Relaxed structures from a DFT study of Mg on Si's site in SiC (P63mc)

They can include metastable forms and reference structures, such as a clean host or a free molecule. Learned potentials proposed many of the starting structures, and made any amorphous part.

A periodic cell (C200MgSi199, charge -2), relaxed in r2SCAN:
400
Lattice="15.3893 0 0 -7.6947 13.3275 0 0 0 20.1545" pbc="T T T"
Si -0.001 0.001 -0.001
Si 3.077 0.001 -0.001
Si 6.156 0.001 0.001
Si 9.232 0.001 0.001
Si 12.311 0.001 -0.001
Si -1.539 2.667 0
Si 1.538 2.667 0
Si 4.617 2.666 0.001
Si 7.694 2.666 0.001
Si 10.771 2.666 0.001
Si -3.078 5.332 0.002
Si -0.001 5.332 0.001
Si 3.077 5.332 0.002
Si 6.155 5.331 0.001
Si 9.233 5.331 0.001
Si -4.616 7.997 0
Si -1.539 7.997 0.001
Si 1.538 7.997 0.001
Si 4.615 7.997 0
Si 7.694 7.997 -0.001
Si -6.156 10.662 -0.001
Si -3.078 10.662 0
Si -0.001 10.662 0.002
Si 3.077 10.662 0
Si 6.155 10.662 -0.001
C -0.001 0 1.887
C 3.076 0 1.885
C 6.155 0 1.888
C 9.233 0 1.888
C 12.312 0 1.885
C -1.539 2.666 1.887
C 1.537 2.666 1.887
C 4.616 2.666 1.888
C 7.694 2.666 1.887
C 10.772 2.666 1.888
C -3.078 5.332 1.889
C -0.001 5.332 1.889
C 3.077 5.332 1.889
C 6.155 5.332 1.888
C 9.233 5.332 1.888
C -4.617 7.998 1.887
C -1.539 7.997 1.889
C 1.538 7.997 1.889
C 4.616 7.998 1.887
C 7.694 7.998 1.885
C -6.156 10.662 1.887
C -3.079 10.661 1.887
C -0.001 10.661 1.889
C 3.078 10.661 1.887
C 6.155 10.662 1.887
Si -0.001 1.777 2.521
Si 3.077 1.777 2.519
Si 6.157 1.778 2.524
Si 9.231 1.778 2.524
Si 12.312 1.777 2.519
Si -1.54 4.443 2.522
Si 1.539 4.443 2.522
Si 4.616 4.443 2.522
Si 7.694 4.441 2.524
Si 10.772 4.443 2.522
Si -3.079 7.108 2.523
Si -0.001 7.108 2.523
Si 3.078 7.108 2.523
Si 6.155 7.109 2.519
Si 9.233 7.109 2.519
Si -4.617 9.774 2.521
Si -1.539 9.774 2.523
Si 1.538 9.774 2.522
Si 4.616 9.774 2.521
Si 7.694 9.774 2.52
Si -6.156 12.439 2.52
Si -3.079 12.439 2.519
Si -0.001 12.44 2.522
Si 3.078 12.439 2.519
Si 6.155 12.439 2.52
C -0.001 1.777 4.413
C 3.074 1.775 4.408
C 6.156 1.778 4.413
C 9.232 1.778 4.413
C 12.314 1.775 4.408
C -1.54 4.443 4.416
C 1.539 4.443 4.416
C 4.616 4.443 4.412
C 7.694 4.442 4.413
C 10.772 4.443 4.412
C -3.079 7.108 4.416
C -0.001 7.108 4.416
C 3.078 7.108 4.416
C 6.155 7.112 4.408
C 9.233 7.112 4.408
C -4.618 9.774 4.413
C -1.54 9.774 4.416
C 1.539 9.774 4.416
C 4.617 9.774 4.413
C 7.694 9.775 4.413
C -6.157 12.439 4.412
C -3.082 12.438 4.408
C 0 12.439 4.412
C 3.081 12.438 4.408
C 6.156 12.439 4.412
Si -0.001 0 5.04
Si 3.077 0 5.04
Si 6.152 0.001 5.039
Si 9.237 0.001 5.039
Si 12.311 0 5.04
Si 1.539 2.664 5.041
Si 4.615 2.663 5.039
Si 10.774 2.663 5.039
Si 13.849 2.664 5.041
Si -0.001 5.33 5.043
Si 3.08 5.33 5.044
Si 6.157 5.334 5.039
Si 9.231 5.334 5.039
Si 12.308 5.33 5.044
Si -1.54 7.998 5.043
Si 1.539 7.998 5.043
Si 4.618 7.997 5.041
Si 7.694 7.997 5.04
Si 10.77 7.997 5.041
Si -6.157 10.663 5.04
Si -3.08 10.664 5.041
Si 0 10.666 5.044
Si 3.079 10.664 5.041
Si 6.155 10.663 5.04
Si 7.694 2.666 5.065
C -0.001 0 6.926
C 3.075 -0.001 6.925
C 12.314 -0.001 6.925
C -1.537 2.665 6.925
C 1.536 2.665 6.925
C 4.606 2.66 6.909
C 7.694 2.666 6.945
C 10.782 2.66 6.909
C -0.001 5.331 6.929
C 3.079 5.331 6.93
C 6.155 5.343 6.909
C 9.233 5.343 6.909
C 12.31 5.331 6.93
C -4.617 7.999 6.925
C -1.54 7.997 6.929
C 1.539 7.997 6.929
C 4.616 7.999 6.925
C 7.694 8 6.925
C -6.157 10.663 6.926
C -3.081 10.661 6.925
C -0.001 10.664 6.93
C 3.08 10.661 6.925
C 6.156 10.663 6.926
C -1.55 13.322 6.909
C 1.549 13.322 6.909
Si 1.539 0.889 7.559
Si 4.621 0.892 7.557
Si 7.694 0.865 7.577
Si 10.767 0.892 7.557
Si 13.849 0.889 7.559
Si 3.08 3.549 7.566
Si 12.309 3.549 7.566
Si -0.001 3.551 7.561
Si 6.134 3.567 7.577
Si 9.254 3.567 7.577
Si -1.542 6.219 7.562
Si 1.541 6.219 7.562
Si 4.622 6.221 7.566
Si 7.694 6.215 7.557
Si 10.766 6.221 7.566
Si -3.081 8.887 7.561
Si -0.001 8.888 7.562
Si 3.08 8.887 7.561
Si 6.156 8.885 7.559
Si 9.232 8.885 7.559
Si -4.617 11.552 7.559
Si -1.543 11.556 7.566
Si 1.542 11.556 7.566
Si 4.616 11.552 7.559
Si 7.694 11.551 7.559
C 7.694 0.692 9.383
C 4.616 0.889 9.449
C 10.772 0.889 9.449
C 5.985 3.653 9.383
C 9.404 3.653 9.383
C 7.694 6.22 9.449
C 1.536 0.887 9.454
C 13.852 0.887 9.454
C 3.04 3.55 9.458
C 12.348 3.55 9.458
C -0.001 3.553 9.454
C -1.537 6.221 9.455
C 1.536 6.221 9.455
C 4.602 6.254 9.458
C 10.786 6.254 9.458
C -3.079 8.886 9.454
C -0.001 8.882 9.455
C 3.078 8.886 9.454
C 6.156 8.889 9.454
C 9.232 8.889 9.454
C -4.621 11.55 9.454
C -1.562 11.521 9.458
C 1.561 11.521 9.458
C 4.62 11.55 9.454
C 7.694 11.551 9.454
Mg 7.694 2.666 10.049
Si -0.001 0 10.075
Si 3.086 0.005 10.073
Si 12.302 0.005 10.073
Si -1.531 2.667 10.077
Si 1.53 2.667 10.077
Si 4.616 2.688 10.059
Si 10.772 2.688 10.059
Si -0.001 5.33 10.074
Si 3.08 5.33 10.071
Si 6.136 5.321 10.059
Si 9.252 5.321 10.059
Si 12.308 5.33 10.071
Si -4.613 8.004 10.077
Si -1.54 7.998 10.074
Si 1.539 7.997 10.074
Si 4.611 8.004 10.077
Si 7.694 7.987 10.073
Si -6.157 10.663 10.075
Si -3.082 10.655 10.077
Si -0.001 10.665 10.071
Si 3.081 10.655 10.077
Si 6.156 10.663 10.075
Si -1.521 13.317 10.059
Si 1.519 13.317 10.059
C -0.001 0 11.967
C 3.078 0.001 11.966
C 6.155 0 11.966
C 9.234 0 11.966
C 12.311 0.001 11.966
C -1.537 2.664 11.969
C 1.536 2.664 11.969
C 4.616 2.665 11.966
C 10.772 2.665 11.966
C -3.079 5.331 11.967
C -0.001 5.331 11.967
C 3.078 5.331 11.967
C 6.155 5.332 11.966
C 9.233 5.332 11.966
C -4.618 8.001 11.969
C -1.54 7.997 11.967
C 1.539 7.997 11.967
C 4.617 8 11.969
C 7.694 7.997 11.966
C -6.157 10.663 11.967
C -3.082 10.661 11.969
C -0.001 10.663 11.967
C 3.081 10.661 11.969
C 6.156 10.663 11.967
C 7.694 2.666 12.15
Si -0.001 1.778 12.597
Si 3.086 1.782 12.591
Si 6.174 1.788 12.607
Si 9.214 1.788 12.607
Si 12.302 1.782 12.591
Si -1.542 4.442 12.592
Si 1.541 4.442 12.592
Si 4.625 4.438 12.59
Si 7.694 4.421 12.607
Si 10.763 4.438 12.59
Si -3.081 7.107 12.592
Si -0.001 7.108 12.592
Si 3.08 7.107 12.592
Si 6.156 7.099 12.591
Si 9.232 7.099 12.591
Si -4.617 9.774 12.597
Si -1.539 9.777 12.592
Si 1.538 9.777 12.592
Si 4.616 9.774 12.597
Si 7.694 9.771 12.593
Si -6.154 12.441 12.593
Si -3.07 12.445 12.591
Si -0.001 12.45 12.59
Si 3.069 12.445 12.591
Si 6.153 12.441 12.593
C -0.001 1.777 14.495
C 3.074 1.777 14.494
C 6.135 1.766 14.52
C 9.253 1.766 14.52
C 12.314 1.777 14.494
C -1.54 4.443 14.493
C 1.539 4.443 14.493
C 4.618 4.442 14.497
C 10.77 4.442 14.497
C 7.694 4.466 14.52
C -3.078 7.108 14.493
C -0.001 7.108 14.492
C 3.077 7.108 14.493
C 6.154 7.112 14.494
C 9.234 7.112 14.494
C -4.618 9.774 14.495
C -1.539 9.774 14.493
C 1.538 9.774 14.493
C 4.617 9.774 14.495
C 7.694 9.774 14.493
C -6.157 12.439 14.493
C -3.08 12.437 14.494
C -0.001 12.441 14.497
C 3.079 12.437 14.494
C 6.156 12.439 14.493
Si -0.001 0 15.113
Si 3.079 0.001 15.112
Si 6.151 0.002 15.12
Si 9.237 0.002 15.12
Si 12.31 0.001 15.112
Si 1.539 2.665 15.112
Si 4.615 2.662 15.12
Si 7.694 2.666 15.094
Si 10.773 2.662 15.12
Si 13.849 2.665 15.112
Si -0.001 5.331 15.112
Si 3.081 5.329 15.112
Si 6.158 5.334 15.12
Si 9.23 5.334 15.12
Si 12.307 5.329 15.112
Si -1.54 7.997 15.112
Si 1.539 7.997 15.112
Si 4.618 7.997 15.112
Si 7.694 7.995 15.112
Si 10.771 7.997 15.112
Si -6.157 10.663 15.113
Si -3.079 10.664 15.112
Si -0.001 10.667 15.112
Si 3.078 10.664 15.112
Si 6.155 10.663 15.113
C -0.001 0 17.005
C 3.077 0 17.005
C 12.311 0 17.005
C -1.539 2.667 17.006
C 1.538 2.667 17.006
C 4.612 2.668 17.013
C 7.694 2.666 17.004
C 10.776 2.668 17.013
C -3.077 5.332 17.006
C -0.001 5.332 17.005
C 3.076 5.332 17.006
C 6.151 5.334 17.013
C 9.237 5.334 17.013
C -4.616 7.997 17.006
C -1.539 7.997 17.005
C 1.538 7.997 17.005
C 4.615 7.997 17.006
C 7.694 7.997 17.005
C -6.156 10.663 17.005
C -3.078 10.662 17.006
C -0.001 10.661 17.006
C 3.077 10.662 17.006
C 6.155 10.663 17.005
C -1.54 13.323 17.013
C 1.539 13.323 17.013
Si 1.539 0.89 17.633
Si 4.617 0.89 17.636
Si 7.694 0.891 17.634
Si 10.771 0.89 17.636
Si 13.849 0.889 17.633
Si -0.001 3.555 17.634
Si 3.077 3.555 17.637
Si 6.157 3.554 17.634
Si 9.231 3.553 17.634
Si 12.311 3.555 17.637
Si -1.54 6.22 17.634
Si 1.538 6.22 17.634
Si 4.615 6.22 17.637
Si 7.694 6.219 17.636
Si 10.773 6.22 17.637
Si -3.078 8.885 17.634
Si -0.001 8.886 17.634
Si 3.077 8.885 17.634
Si 6.155 8.885 17.633
Si 9.233 8.885 17.633
Si -4.617 11.551 17.633
Si -1.539 11.55 17.637
Si 1.538 11.55 17.637
Si 4.616 11.551 17.633
Si 7.694 11.551 17.634
C 1.538 0.889 19.53
C 4.616 0.889 19.532
C 7.694 0.889 19.532
C 10.772 0.889 19.532
C 13.85 0.889 19.53
C -0.001 3.555 19.531
C 3.076 3.556 19.534
C 6.155 3.554 19.532
C 9.233 3.554 19.532
C 12.312 3.556 19.534
C -1.539 6.22 19.531
C 1.538 6.22 19.531
C 4.615 6.221 19.534
C 7.694 6.22 19.533
C 10.774 6.221 19.534
C -3.078 8.885 19.531
C -0.001 8.885 19.531
C 3.077 8.885 19.531
C 6.155 8.885 19.53
C 9.234 8.885 19.53
C -1.539 11.549 19.534
C 1.538 11.549 19.534
C -4.617 11.55 19.53
C 4.616 11.55 19.53
C 7.694 11.551 19.53
